Relaxed point defects in MgSnNa2S4 (P2/m)

Each is one defect in a periodic cell, named by the atoms that it adds and removes. Nearby atoms may have rearranged, and its site needn't be the most stable one. Unless it was free, the lattice is the bulk crystal's, which may come from another functional.

One S vacancy (Mg6Na12S23Sn6, charge -2), relaxed in r2SCAN+rVV10:
47
Lattice="6.4648 -7.5355 0.0255 2.1328 7.5355 -6.5511 4.3319 7.5355 6.5765" pbc="T T T"
Mg 8.578 0.037 -6.516
S 3.321 5.726 -5.092
S 6.486 3.904 -5.025
Na 7.499 1.883 -3.271
Na 4.283 3.755 -3.285
Na 7.496 5.687 -3.272
Na 4.258 7.515 -3.271
Na 7.498 -1.949 -3.228
S 8.526 -0.113 -1.556
S 8.559 3.872 -1.505
S 8.467 7.431 -1.455
S 5.305 -1.867 -1.401
S 2.174 -0.002 -1.399
S 5.322 1.907 -1.419
S 2.168 3.731 -1.411
S 11.789 5.557 -1.371
S 5.349 5.753 -1.376
Sn 9.91 1.877 -0.157
Mg 6.439 -3.779 0.021
Sn 3.251 -1.914 0.001
Mg 6.496 0.018 -0.024
Sn 3.232 1.888 0.034
Mg 6.501 3.74 0.001
Sn 9.683 5.626 0.042
Sn 3.2 5.713 -0.003
Sn 9.673 9.402 0.024
Mg 6.512 7.331 0.238
Mg 6.527 11.483 0.211
S 7.755 1.856 1.312
S 7.536 -1.877 1.408
S 7.264 9.403 1.398
S 4.328 0.058 1.469
S 1.139 1.901 1.482
S 4.317 3.707 1.48
S 10.811 3.863 1.517
S 7.617 5.548 1.518
S 4.334 7.405 1.54
S 10.814 7.413 1.544
Na 8.536 -3.647 3.225
Na 5.698 1.893 3.171
Na 8.647 0.002 3.336
Na 5.372 5.667 3.296
Na 8.607 7.563 3.272
Na 5.346 9.405 3.283
Na 8.682 3.704 3.351
S 9.852 1.876 5.132
S 6.345 3.904 5.066

One S vacancy (Mg6Na12S23Sn6, charge +1, atomic moments summing to 0.6 μB), relaxed in r2SCAN+rVV10:
47
Lattice="6.4648 -7.5355 0.0255 2.1328 7.5355 -6.5511 4.3319 7.5355 6.5765" pbc="T T T"
S 6.4 3.757 -5.102
S 3.311 5.714 -5.102
Na 4.297 0.004 -3.263
Na 7.516 1.883 -3.268
Na 4.298 3.771 -3.258
Na 7.508 5.665 -3.291
Na 4.249 7.501 -3.309
Na 7.496 -1.885 -3.246
S 8.605 -0.034 -1.48
S 2.164 3.768 -1.452
S 8.606 3.812 -1.468
S 5.31 -1.885 -1.387
S 2.16 0.001 -1.436
S 5.319 1.901 -1.403
S 11.814 5.555 -1.375
S 5.341 5.744 -1.38
S 8.59 7.515 -1.417
Mg 6.468 -7.511 0.025
Mg 6.459 -3.765 0.02
Sn 3.249 -1.864 0.007
Mg 6.45 0.008 -0.006
Sn 3.229 1.903 0.004
Mg 6.459 3.761 0.006
Sn 9.722 5.606 0.022
Sn 3.214 5.673 -0.01
Sn 9.689 9.408 0.003
Sn 9.633 1.873 0.072
Mg 6.566 7.31 0.206
Mg 6.565 11.489 0.181
S 7.506 9.404 1.303
S 7.583 -1.847 1.4
S 1.15 1.907 1.431
S 7.591 1.872 1.431
S 4.302 0.034 1.471
S 4.297 3.783 1.46
S 10.84 3.784 1.49
S 7.667 5.555 1.495
S 4.345 7.49 1.477
S 10.747 7.531 1.46
Na 8.54 -3.644 3.206
Na 5.544 1.89 3.216
Na 8.642 -0.03 3.314
Na 8.668 3.731 3.343
Na 5.422 5.636 3.31
Na 5.399 9.408 3.302
S 6.448 3.75 5.13
S 9.659 1.861 5.18

One S vacancy (Mg6Na12S23Sn6, charge -1, atomic moments summing to 0.7 μB), relaxed in r2SCAN+rVV10:
47
Lattice="6.4648 -7.5355 0.0255 2.1328 7.5355 -6.5511 4.3319 7.5355 6.5765" pbc="T T T"
Mg 8.58 0.03 -6.516
S 6.431 3.819 -5.059
S 3.322 5.727 -5.091
Na 4.281 3.771 -3.252
Na 7.489 5.696 -3.279
Na 4.259 7.516 -3.265
Na 7.494 -1.908 -3.239
Na 7.512 1.889 -3.241
S 8.533 -0.118 -1.541
S 8.559 3.903 -1.514
S 5.297 -1.877 -1.39
S 2.156 -0.002 -1.413
S 5.315 1.898 -1.415
S 2.149 3.729 -1.429
S 11.8 5.565 -1.366
S 5.346 5.752 -1.372
S 8.523 7.5 -1.424
Sn 9.892 1.871 -0.143
Mg 6.444 -3.774 0.031
Sn 3.245 -1.896 0.005
Mg 6.497 0.022 -0.019
Sn 3.223 1.903 0.022
Mg 6.503 3.739 -0.004
Sn 9.694 5.597 0.04
Sn 3.198 5.701 0.003
Sn 9.67 9.403 0.016
Mg 6.517 7.322 0.237
Mg 6.529 11.493 0.209
S 7.751 1.866 1.314
S 7.536 -1.872 1.416
S 7.386 9.411 1.358
S 4.315 0.043 1.461
S 1.13 1.893 1.466
S 4.316 3.723 1.471
S 10.84 3.872 1.542
S 7.634 5.557 1.514
S 10.764 7.494 1.5
S 4.351 7.404 1.554
Na 5.681 1.883 3.138
Na 8.541 -3.65 3.224
Na 8.64 -0.013 3.306
Na 8.683 3.717 3.326
Na 5.397 5.624 3.314
Na 8.604 7.551 3.295
Na 5.35 9.407 3.282
S 6.387 3.808 5.107
S 9.737 1.871 5.161

One Sn vacancy (Mg6Na12S24Sn5, charge -4), loosely relaxed in r2SCAN+rVV10:
47
Lattice="6.4648 -7.5355 0.0255 2.1328 7.5355 -6.5511 4.3319 7.5355 6.5765" pbc="T T T"
S 6.371 3.783 -5.164
S 3.24 5.617 -5.126
Na 4.29 7.604 -3.368
Na 7.534 1.884 -3.252
Na 7.547 5.555 -3.264
Na 7.513 -1.791 -3.243
Na 4.304 3.7 -3.169
Na 4.297 0.084 -3.145
S 2.07 3.923 -1.561
S 5.545 1.879 -1.512
S 5.318 -1.916 -1.396
S 8.666 3.784 -1.382
S 11.774 5.649 -1.35
S 5.356 5.686 -1.406
S 8.608 7.54 -1.45
S 5.335 9.443 -1.379
S 8.689 -0.02 -1.343
Sn 3.243 -1.696 0.035
Mg 0.101 0.087 0.049
Mg 6.368 0.074 -0.015
Mg 6.361 3.68 -0.031
Sn 3.221 5.464 -0.015
Sn 9.696 5.658 0.034
Mg 6.451 7.524 0.023
Sn 9.689 9.452 -0.002
Mg 6.477 11.317 0.021
Mg 6.558 -3.837 0.058
Sn 9.702 1.844 0.07
S 7.608 -1.846 1.438
S 7.618 5.652 1.418
S 7.591 9.399 1.422
S 7.614 1.909 1.479
S 10.778 3.765 1.513
S 4.381 3.924 1.529
S 10.73 7.523 1.457
S 4.338 7.607 1.496
S 7.381 -5.646 1.552
S 4.396 -0.157 1.581
Na 5.293 1.89 3.171
Na 2.161 3.688 3.159
Na 8.639 -0.02 3.293
Na 8.622 3.793 3.331
Na 5.396 5.649 3.295
Na 5.502 9.415 3.426
S 9.648 1.862 5.143
S 6.46 3.7 5.102
S 6.411 7.377 5.063

One Sn vacancy (Mg6Na12S24Sn5, charge -3, atomic moments summing to 0.6 μB), loosely relaxed in r2SCAN+rVV10:
47
Lattice="6.4648 -7.5355 0.0255 2.1328 7.5355 -6.5511 4.3319 7.5355 6.5765" pbc="T T T"
S 6.406 3.761 -5.139
S 3.251 5.618 -5.136
Na 7.528 1.882 -3.257
Na 7.534 5.589 -3.264
Na 4.295 7.584 -3.347
Na 7.532 -1.814 -3.24
Na 4.293 0.058 -3.174
Na 4.299 3.718 -3.187
S 5.523 1.878 -1.464
S 2.097 3.898 -1.539
S 5.319 -1.906 -1.399
S 8.659 0.017 -1.364
S 8.626 3.772 -1.41
S 11.766 5.65 -1.354
S 5.343 5.684 -1.397
S 8.621 7.534 -1.433
S 5.328 9.433 -1.385
Mg 6.543 -3.8 0.007
Sn 3.24 -1.716 0.023
Mg 0.09 0.05 -0.002
Mg 6.384 0.033 0.036
Mg 6.376 3.72 0.021
Sn 3.221 5.482 -0.005
Sn 9.697 5.637 0.036
Mg 6.453 7.53 0.023
Sn 9.694 9.455 0.003
Mg 6.471 11.31 0.021
Sn 9.698 1.869 0.068
S 7.608 -1.861 1.442
S 7.627 5.661 1.423
S 7.599 9.405 1.426
S 7.406 -5.643 1.509
S 7.608 1.903 1.474
S 10.785 3.766 1.52
S 4.365 3.902 1.527
S 10.755 7.527 1.464
S 4.319 7.597 1.472
S 4.365 -0.135 1.557
Na 5.301 1.886 3.183
Na 2.171 3.713 3.193
Na 8.637 -0.015 3.291
Na 8.622 3.783 3.33
Na 5.394 5.656 3.292
Na 5.495 9.411 3.412
S 9.651 1.862 5.147
S 6.467 3.715 5.115
S 6.431 7.398 5.066

One interstitial S atom (Mg6Na12S25Sn6, charge -2), loosely relaxed in r2SCAN+rVV10:
49
Lattice="6.4648 -7.5355 0.0255 2.1328 7.5355 -6.5511 4.3319 7.5355 6.5765" pbc="T T T"
S 3.247 5.63 -5.199
S 6.447 3.829 -5.051
Na 7.498 1.964 -3.256
Na 4.201 3.762 -3.33
Na 10.642 3.806 -3.28
Na 7.447 5.671 -3.255
Na 4.195 7.545 -3.315
Na 7.503 -1.924 -3.23
Na 4.379 0.233 -3.206
S 5.214 5.688 -1.56
S 2.169 -0.018 -1.455
S 8.492 0.109 -1.467
S 2.047 3.693 -1.476
S 5.258 9.484 -1.529
S 5.346 -1.88 -1.365
S 5.268 1.899 -1.417
S 11.809 5.648 -1.431
S 8.542 7.375 -1.38
S 8.542 3.861 -1.325
Mg 6.296 7.697 -0.169
Mg 6.273 3.698 -0.092
Sn 3.122 5.672 -0.051
Mg 6.413 -3.787 0.026
Sn 3.24 -1.926 -0.012
Mg 0.048 0.013 -0.009
Mg 6.413 0.016 0.047
Sn 3.137 1.886 0.026
Sn 9.606 1.942 0.022
Sn 9.876 5.679 0.028
Sn 9.716 9.367 0.05
Mg 6.516 11.232 -0.021
S 6.582 5.715 1.232
S 4.252 0.019 1.447
S 1.066 1.878 1.436
S 7.479 1.963 1.443
S 4.172 3.672 1.437
S 10.91 3.703 1.436
S 4.162 7.667 1.377
S 7.464 9.34 1.426
S 7.454 -1.883 1.458
S 10.978 7.503 1.537
S 8.411 5.602 1.998
Na 5.404 9.342 3.248
Na 8.533 0.001 3.284
Na 5.358 1.885 3.299
Na 5.208 5.655 3.422
Na 8.742 3.478 3.455
S 6.466 3.825 5.044
S 9.824 1.813 5.146

One interstitial S atom (Mg6Na12S25Sn6, charge -1, atomic moments summing to 0.6 μB), loosely relaxed in r2SCAN+rVV10:
49
Lattice="6.4648 -7.5355 0.0255 2.1328 7.5355 -6.5511 4.3319 7.5355 6.5765" pbc="T T T"
S 3.24 5.629 -5.203
S 6.42 3.787 -5.062
Na 4.196 3.765 -3.326
Na 10.645 3.798 -3.281
Na 7.447 5.678 -3.252
Na 4.184 7.552 -3.316
Na 7.492 -1.907 -3.249
Na 4.379 0.226 -3.185
Na 7.513 1.951 -3.244
S 2.158 -0.009 -1.468
S 8.497 0.067 -1.452
S 2.057 3.723 -1.478
S 5.168 5.68 -1.548
S 5.252 9.483 -1.516
S 5.331 -1.889 -1.356
S 5.267 1.905 -1.409
S 11.82 5.646 -1.436
S 8.577 7.427 -1.365
S 8.543 3.864 -1.34
Mg 6.296 7.697 -0.168
Mg 6.282 3.696 -0.086
Sn 3.121 5.674 -0.052
Mg 6.415 -3.782 0.027
Sn 3.233 -1.907 -0.002
Mg 0.045 0.01 -0.011
Mg 6.402 0.019 0.045
Sn 3.139 1.887 0.017
Sn 9.606 1.934 0.03
Sn 9.881 5.661 0.006
Mg 6.511 11.236 -0.023
Sn 9.719 9.367 0.059
S 6.6 5.718 1.228
S 7.498 -1.876 1.44
S 1.067 1.88 1.417
S 7.478 1.962 1.435
S 4.153 3.71 1.42
S 10.919 3.683 1.448
S 4.147 7.635 1.385
S 7.539 9.345 1.405
S 4.247 0.021 1.462
S 10.952 7.559 1.513
S 8.434 5.616 1.98
Na 8.533 0.002 3.277
Na 5.345 1.902 3.284
Na 5.404 9.336 3.253
Na 8.734 3.491 3.434
Na 5.251 5.623 3.443
S 6.498 3.757 5.084
S 9.729 1.813 5.177

One interstitial Sn atom (Mg6Na12S24Sn7, charge +4), loosely relaxed in r2SCAN+rVV10:
49
Lattice="6.4648 -7.5355 0.0255 2.1328 7.5355 -6.5511 4.3319 7.5355 6.5765" pbc="T T T"
S 3.311 5.694 -5.126
S 6.516 3.833 -4.994
S 3.27 9.334 -4.912
Sn 8.746 3.779 -4.078
Na 7.557 -1.934 -3.331
Na 4.267 3.794 -3.267
Na 7.159 6.144 -3.143
Na 4.268 7.472 -3.145
Na 7.279 1.38 -3.039
Na 4.939 11.168 -2.94
S 8.617 3.714 -1.681
S 5.213 -1.717 -1.474
S 5.279 1.94 -1.464
S 2.056 0.135 -1.416
S 2.094 3.786 -1.364
S 5.328 5.601 -1.39
S 8.648 7.521 -1.437
S 8.617 -0.146 -1.3
S 11.813 5.651 -1.329
S 5.381 9.27 -1.286
Mg 6.222 -3.643 -0.505
Sn 3.129 -1.716 -0.082
Sn 3.273 1.946 -0.072
Mg 6.445 3.748 -0.068
Mg 6.362 0.115 -0.044
Sn 3.337 5.614 0.001
Mg 12.856 7.498 0.046
Sn 9.628 9.341 -0.021
Sn 9.804 1.713 0.129
Sn 9.762 5.681 0.057
Mg 6.513 7.47 0.074
Mg 6.507 11.293 0.081
S 7.631 1.893 1.308
S 7.639 5.563 1.317
S 4.229 0.129 1.401
S 10.757 3.729 1.446
S 4.301 3.759 1.438
S 7.54 -1.8 1.544
S 10.749 7.52 1.478
S 7.656 9.446 1.454
S 4.319 7.424 1.55
Na 8.598 3.759 3.229
Na 8.527 7.559 3.227
Na 5.402 9.433 3.241
Na 5.582 1.902 3.258
Na 5.511 5.662 3.315
Na 8.674 0.01 3.367
S 9.611 1.862 5.205
S 6.534 3.798 5.172

One interstitial Sn atom (Mg6Na12S24Sn7, charge +2), loosely relaxed in r2SCAN+rVV10:
49
Lattice="6.4648 -7.5355 0.0255 2.1328 7.5355 -6.5511 4.3319 7.5355 6.5765" pbc="T T T"
S 3.166 5.632 -5.189
S 6.363 3.709 -5.037
Na 4.364 0.481 -3.353
Na 7.423 -1.898 -3.264
Na 7.486 1.863 -3.276
Na 10.593 3.693 -3.281
Na 4.194 3.821 -3.267
Na 7.435 5.648 -3.272
Na 4.191 7.529 -3.28
S 2.128 0.006 -1.467
S 8.502 0.016 -1.458
S 2.06 3.743 -1.465
S 8.498 3.8 -1.478
S 11.726 5.633 -1.461
S 8.544 7.523 -1.461
S 5.181 5.674 -1.402
S 5.203 9.424 -1.412
S 5.311 -1.911 -1.262
S 5.245 1.928 -1.326
Sn 9.548 1.946 -0.067
Sn 3.079 5.659 -0.087
Sn 3.116 1.843 -0.011
Mg 6.347 3.796 -0.007
Sn 9.541 5.66 -0.018
Mg 12.88 7.514 0.045
Mg 6.341 7.576 -0.037
Sn 9.637 9.396 -0.004
Mg 6.391 11.288 -0.036
Mg 6.407 -3.822 0.063
Mg 6.392 0.011 0.056
Sn 3.206 -1.918 0.192
S 7.45 5.692 1.282
S 7.509 9.454 1.346
S 7.562 -1.895 1.433
S 1.059 1.847 1.401
S 7.511 1.9 1.387
S 10.661 3.827 1.391
S 10.677 7.475 1.43
S 4.226 0.002 1.509
S 4.197 3.777 1.486
S 4.19 7.58 1.473
Sn 4.882 5.682 3.195
Na 5.387 9.435 3.247
Na 8.452 0.014 3.261
Na 5.292 1.874 3.288
Na 8.752 3.31 3.26
Na 7.698 5.645 3.752
S 6.467 3.724 5.09
S 9.632 1.803 5.216

One interstitial Sn atom (Mg6Na12S24Sn7, charge +3, atomic moments summing to 0.7 μB), loosely relaxed in r2SCAN+rVV10:
49
Lattice="6.4648 -7.5355 0.0255 2.1328 7.5355 -6.5511 4.3319 7.5355 6.5765" pbc="T T T"
S 3.172 5.63 -5.207
S 6.353 3.694 -5.052
Na 4.365 0.52 -3.364
Na 7.443 -1.896 -3.252
Na 7.488 1.859 -3.28
Na 10.588 3.687 -3.284
Na 4.195 3.837 -3.264
Na 7.415 5.667 -3.299
Na 4.182 7.511 -3.277
S 2.094 -0.03 -1.528
S 8.484 3.84 -1.486
S 11.785 5.622 -1.507
S 8.54 7.509 -1.464
S 8.507 0.023 -1.436
S 2.072 3.736 -1.444
S 5.173 5.675 -1.383
S 5.176 9.404 -1.384
S 5.228 1.934 -1.295
S 5.328 -1.914 -1.242
Sn 3.088 1.806 -0.051
Sn 9.512 1.996 -0.11
Sn 3.083 5.66 -0.064
Mg 6.397 11.299 -0.052
Mg 6.327 3.8 0.004
Sn 9.491 5.684 0.018
Mg 12.876 7.502 0.03
Mg 6.331 7.576 -0.031
Sn 9.649 9.375 -0.007
Mg 6.416 -3.816 0.073
Mg 6.395 -0.002 0.073
Sn 3.209 -1.93 0.179
S 7.389 5.695 1.299
S 7.521 9.472 1.313
S 1.077 1.834 1.386
S 7.536 1.892 1.387
S 10.653 3.86 1.363
S 10.678 7.457 1.422
S 7.573 -1.898 1.453
S 4.204 0.013 1.488
S 4.246 3.824 1.569
S 4.255 7.498 1.581
Sn 4.876 5.646 3.215
Na 5.392 9.462 3.241
Na 8.463 0.008 3.273
Na 5.284 1.856 3.286
Na 8.76 3.3 3.255
Na 7.776 5.655 3.739
S 6.438 3.767 5.025
S 9.625 1.809 5.216

S in place of one Na atom (Mg6Na11S25Sn6, charge +1), loosely relaxed in r2SCAN+rVV10:
48
Lattice="6.4648 -7.5355 0.0255 2.1328 7.5355 -6.5511 4.3319 7.5355 6.5765" pbc="T T T"
S 6.424 3.801 -5.086
S 3.279 5.692 -5.14
Na 7.514 -1.851 -3.269
Na 4.285 3.786 -3.313
Na 4.285 7.566 -3.251
Na 10.744 3.749 -3.183
Na 7.525 5.59 -3.234
S 7.282 1.563 -2.68
S 8.477 0.283 -1.6
S 5.606 1.959 -1.53
S 8.589 7.555 -1.451
S 5.352 -1.814 -1.377
S 2.192 0.036 -1.405
S 2.229 3.67 -1.376
S 8.686 3.912 -1.362
S 11.851 5.645 -1.415
S 5.218 5.687 -1.381
S 5.341 9.42 -1.376
Mg 6.402 -3.773 0.02
Sn 3.236 -1.954 0.017
Sn 9.703 5.687 0.008
Mg 12.857 7.493 0.038
Mg 6.471 7.557 0.047
Sn 9.691 9.404 0.037
Mg 6.469 11.338 0.014
Mg 6.453 -0.007 0.093
Sn 9.748 1.983 0.065
Mg 6.563 3.827 0.055
Sn 2.918 1.791 0.23
Sn 3.362 5.451 0.201
S 7.658 -1.886 1.364
S 7.615 1.882 1.398
S 10.692 7.439 1.417
S 4.271 7.499 1.443
S 7.608 9.445 1.431
S 4.292 0.047 1.453
S 4.348 3.583 1.459
S 10.793 3.764 1.529
S 7.533 5.679 1.457
S 7.413 -5.651 1.571
Na 8.634 0.009 3.334
Na 8.63 3.816 3.3
Na 5.415 5.655 3.319
Na 8.632 7.556 3.286
Na 5.391 9.4 3.282
Na 5.456 1.857 3.354
S 6.501 3.77 5.119
S 9.654 1.895 5.192

S in place of one Na atom (Mg6Na11S25Sn6, charge +3), loosely relaxed in r2SCAN+rVV10:
48
Lattice="6.4648 -7.5355 0.0255 2.1328 7.5355 -6.5511 4.3319 7.5355 6.5765" pbc="T T T"
S 3.255 5.693 -5.174
S 6.424 3.856 -5.093
Na 4.273 3.816 -3.353
Na 7.508 5.699 -3.278
Na 4.284 7.534 -3.295
Na 4.297 11.291 -3.264
Na 7.546 -1.921 -3.247
S 7.481 1.903 -2.542
S 8.447 0.258 -1.701
S 5.619 1.923 -1.677
S 8.449 3.549 -1.698
S 5.324 -1.852 -1.415
S 2.184 0.048 -1.416
S 2.284 3.642 -1.366
S 5.229 5.68 -1.359
S 8.623 7.504 -1.399
S 5.249 9.405 -1.361
S 11.671 5.592 -1.339
Mg 6.407 -3.769 0.005
Sn 3.218 -1.919 -0.007
Mg 6.45 -0.067 0.003
Mg 6.49 3.8 0.033
Mg 6.484 7.56 0.025
Mg 6.466 11.312 0.044
Mg 12.881 7.54 0.076
Sn 9.698 9.488 0.067
Sn 9.823 1.872 0.217
Sn 3.376 5.423 0.209
Sn 9.798 5.89 0.226
Sn 2.902 1.804 0.261
S 7.673 -1.862 1.326
S 7.62 1.852 1.295
S 4.322 0.09 1.406
S 7.619 5.597 1.355
S 7.601 9.425 1.426
S 4.387 3.601 1.502
S 10.75 3.793 1.529
S 4.32 7.473 1.516
S 7.407 -5.624 1.592
S 10.797 7.616 1.591
Na 8.619 0.008 3.342
Na 8.607 3.758 3.332
Na 8.586 7.516 3.273
Na 5.407 9.425 3.32
Na 5.462 1.828 3.384
Na 5.402 5.645 3.381
S 6.467 3.77 5.118
S 9.637 1.875 5.21

S in place of one Na atom (Mg6Na11S25Sn6, charge -1), loosely relaxed in r2SCAN+rVV10:
48
Lattice="6.4648 -7.5355 0.0255 2.1328 7.5355 -6.5511 4.3319 7.5355 6.5765" pbc="T T T"
S 6.361 3.877 -5.206
S 3.215 5.646 -5.18
Na 7.538 -1.821 -3.253
Na 4.309 0.037 -3.25
Na 4.341 3.77 -3.259
Na 4.259 7.523 -3.271
Na 7.526 5.577 -3.248
S 7.653 2.186 -2.921
S 8.496 3.465 -1.586
S 5.328 -1.865 -1.454
S 2.125 3.834 -1.498
S 5.281 1.871 -1.381
S 5.378 5.627 -1.382
S 11.722 5.63 -1.372
S 8.646 7.533 -1.424
S 5.355 9.412 -1.411
S 8.667 -0.148 -1.341
Mg 6.473 -3.73 0.014
Sn 3.214 -1.843 -0.043
Mg 0.036 0.037 0.023
Mg 6.446 -0.048 0.037
Sn 9.71 1.775 0.039
Sn 3.223 1.87 0.018
Mg 6.416 3.721 0.016
Sn 3.236 5.612 0.03
Mg 6.466 7.533 -0.025
Sn 9.682 9.509 0.002
Mg 6.46 11.287 0.005
Sn 9.841 5.888 0.196
S 7.667 5.598 1.329
S 1.182 1.911 1.425
S 7.579 1.863 1.432
S 10.747 3.786 1.436
S 7.605 9.406 1.419
S 7.582 -1.917 1.485
S 4.324 -0.105 1.518
S 4.355 3.862 1.526
S 4.363 7.571 1.514
S 10.822 7.664 1.556
Na 5.367 1.837 3.248
Na 8.622 -0.005 3.285
Na 2.164 3.735 3.27
Na 8.637 3.746 3.299
Na 5.416 5.647 3.283
Na 5.426 9.46 3.313
S 6.412 7.446 5.05
S 6.442 3.737 5.059
S 9.665 1.881 5.193

S in place of one Na atom (Mg6Na11S25Sn6, charge -3), loosely relaxed in r2SCAN+rVV10:
48
Lattice="6.4648 -7.5355 0.0255 2.1328 7.5355 -6.5511 4.3319 7.5355 6.5765" pbc="T T T"
S 6.351 3.818 -5.176
S 3.217 5.637 -5.121
Na 4.256 7.542 -3.27
Na 7.523 -1.703 -3.234
Na 4.316 0.019 -3.247
Na 10.724 3.732 -3.234
Na 4.306 3.776 -3.239
Na 7.513 5.471 -3.229
S 7.299 1.868 -3.003
S 5.565 1.883 -1.562
S 2.073 3.918 -1.521
S 8.582 7.575 -1.451
S 5.345 -1.871 -1.411
S 11.851 5.634 -1.392
S 5.371 5.66 -1.382
S 5.331 9.419 -1.38
S 8.697 -0.065 -1.289
S 8.68 3.839 -1.329
Mg 6.474 -3.76 0.045
Sn 3.216 -1.868 0
Sn 3.207 1.884 0.027
Sn 9.7 5.647 0.041
Mg 6.465 7.524 0.046
Sn 9.67 9.411 0.027
Mg 6.453 11.314 0.025
Mg 6.465 15.048 0.032
Mg 6.456 -0.045 0.068
Sn 9.709 1.891 0.077
Mg 6.468 3.824 0.06
Sn 3.229 5.628 0.059
S 10.698 7.459 1.429
S 7.56 -1.906 1.518
S 1.06 1.873 1.467
S 7.568 1.894 1.453
S 7.549 5.681 1.499
S 4.338 7.606 1.529
S 7.582 9.419 1.455
S 4.36 -0.152 1.576
S 10.803 3.731 1.554
S 4.358 3.918 1.566
Na 8.628 -0.028 3.334
Na 5.345 1.86 3.259
Na 8.624 3.791 3.322
Na 5.399 5.658 3.317
Na 5.437 9.443 3.371
S 6.453 3.706 5.106
S 6.427 7.394 5.071
S 9.662 1.875 5.189

S in place of one Na atom (Mg6Na11S25Sn6, charge +2, atomic moments summing to 0.7 μB), loosely relaxed in r2SCAN+rVV10:
48
Lattice="6.4648 -7.5355 0.0255 2.1328 7.5355 -6.5511 4.3319 7.5355 6.5765" pbc="T T T"
S 6.426 3.819 -5.097
S 3.271 5.696 -5.148
S 9.531 1.903 -4.949
Na 7.518 -1.912 -3.277
Na 4.273 3.811 -3.347
Na 4.291 7.538 -3.271
Na 10.744 3.767 -3.186
Na 7.537 5.607 -3.245
S 7.31 1.627 -2.696
S 8.422 0.249 -1.696
S 5.609 1.902 -1.653
S 5.337 -1.833 -1.391
S 2.196 0.058 -1.406
S 2.26 3.653 -1.365
S 8.671 3.886 -1.37
S 11.812 5.647 -1.367
S 5.241 5.666 -1.374
S 8.611 7.543 -1.427
S 5.287 9.406 -1.375
Mg 6.411 -3.772 0.014
Sn 3.225 -1.93 0.012
Sn 9.704 5.715 0.045
Mg 6.474 7.563 0.049
Sn 9.693 9.425 0.049
Mg 6.475 11.335 0.033
Mg 6.454 -0.062 0.066
Sn 9.766 2.014 0.109
Mg 6.569 3.855 0.065
Mg 12.866 7.515 0.061
Sn 3.385 5.432 0.217
Sn 2.898 1.797 0.271
S 7.603 1.859 1.329
S 7.669 -1.883 1.354
S 4.315 0.066 1.441
S 4.271 7.508 1.444
S 7.605 9.443 1.431
S 4.38 3.576 1.472
S 10.781 3.788 1.545
S 7.562 5.674 1.459
S 10.727 7.501 1.472
Na 8.637 0.009 3.337
Na 8.622 3.785 3.322
Na 5.398 5.661 3.345
Na 8.587 7.51 3.254
Na 5.398 9.408 3.292
Na 5.451 1.847 3.379
S 6.491 3.776 5.124
S 9.654 1.893 5.2

S in place of one Na atom (Mg6Na11S25Sn6, charge -4, atomic moments summing to 0.6 μB), loosely relaxed in r2SCAN+rVV10:
48
Lattice="6.4648 -7.5355 0.0255 2.1328 7.5355 -6.5511 4.3319 7.5355 6.5765" pbc="T T T"
S 6.361 3.838 -5.166
S 3.203 5.644 -5.118
Na 4.265 7.543 -3.257
Na 7.522 -1.721 -3.235
Na 4.315 0.023 -3.249
Na 10.719 3.723 -3.223
Na 4.3 3.778 -3.244
Na 7.504 5.495 -3.238
S 7.31 1.872 -3.021
S 5.561 1.888 -1.569
S 2.065 3.886 -1.522
S 5.366 -1.856 -1.419
S 11.846 5.637 -1.406
S 5.385 5.651 -1.38
S 8.575 7.544 -1.44
S 5.384 9.42 -1.401
S 8.679 -0.1 -1.298
S 8.657 3.891 -1.342
Mg 6.467 -3.765 0.036
Sn 3.219 -1.855 -0.003
Sn 3.215 1.881 0.019
Sn 9.702 5.648 0.045
Sn 9.673 9.415 0.034
Mg 6.451 11.316 0.027
Mg 6.462 15.049 0.024
Mg 6.464 -0.042 0.075
Sn 9.706 1.89 0.069
Mg 6.473 3.816 0.071
Sn 3.232 5.618 0.065
Mg 6.459 7.525 0.05
S 10.711 7.434 1.434
S 7.544 -1.924 1.523
S 1.069 1.868 1.468
S 7.515 1.888 1.474
S 7.553 5.68 1.513
S 4.341 7.574 1.538
S 7.553 9.42 1.472
S 4.372 -0.127 1.577
S 10.818 3.778 1.561
S 4.368 3.883 1.573
Na 8.61 -0.021 3.325
Na 5.36 1.857 3.287
Na 8.627 3.785 3.326
Na 5.395 5.654 3.314
Na 5.427 9.446 3.345
S 6.446 3.727 5.107
S 6.41 7.422 5.056
S 9.698 1.879 5.176

S in place of one Mg atom (Mg5Na12S25Sn6, charge +2), relaxed in r2SCAN+rVV10:
48
Lattice="6.4648 -7.5355 0.0255 2.1328 7.5355 -6.5511 4.3319 7.5355 6.5765" pbc="T T T"
S 3.189 5.738 -5.211
S 6.411 3.786 -5.085
Na 4.3 11.3 -3.261
Na 7.517 -1.908 -3.205
Na 7.513 1.906 -3.197
Na 4.316 3.745 -3.21
Na 7.53 5.668 -3.237
Na 4.315 7.52 -3.212
S 5.291 -1.897 -1.416
S 2.019 -0.009 -1.408
S 8.621 -0.008 -1.42
S 5.304 1.836 -1.401
S 2.153 3.746 -1.429
S 8.663 3.79 -1.427
S 5.333 5.632 -1.367
S 8.678 7.541 -1.395
S 5.332 9.448 -1.393
S 11.883 5.751 -1.306
S 6.463 -7.532 0.026
Mg 6.465 -3.725 0.029
Sn 3.251 -1.904 0.007
Mg 6.468 -0.01 0.029
Sn 3.257 1.908 0.004
Sn 9.704 1.861 0.039
Mg 6.467 3.762 0.026
Sn 9.686 5.625 0.039
Sn 3.232 5.665 0.01
Mg 6.468 7.54 0.02
Sn 9.681 9.429 0.048
Mg 6.472 11.26 0.022
S 1.051 1.77 1.349
S 7.603 -1.918 1.444
S 4.257 -0.008 1.442
S 7.607 1.894 1.419
S 7.636 5.693 1.445
S 4.27 3.74 1.48
S 10.781 3.783 1.478
S 4.316 7.535 1.47
S 10.919 7.543 1.462
S 7.641 9.427 1.466
Na 5.425 5.624 3.248
Na 8.627 0.004 3.266
Na 5.405 1.86 3.286
Na 8.617 3.787 3.255
Na 8.631 7.534 3.312
Na 5.418 9.435 3.254
S 6.528 3.737 5.134
S 9.752 1.788 5.266
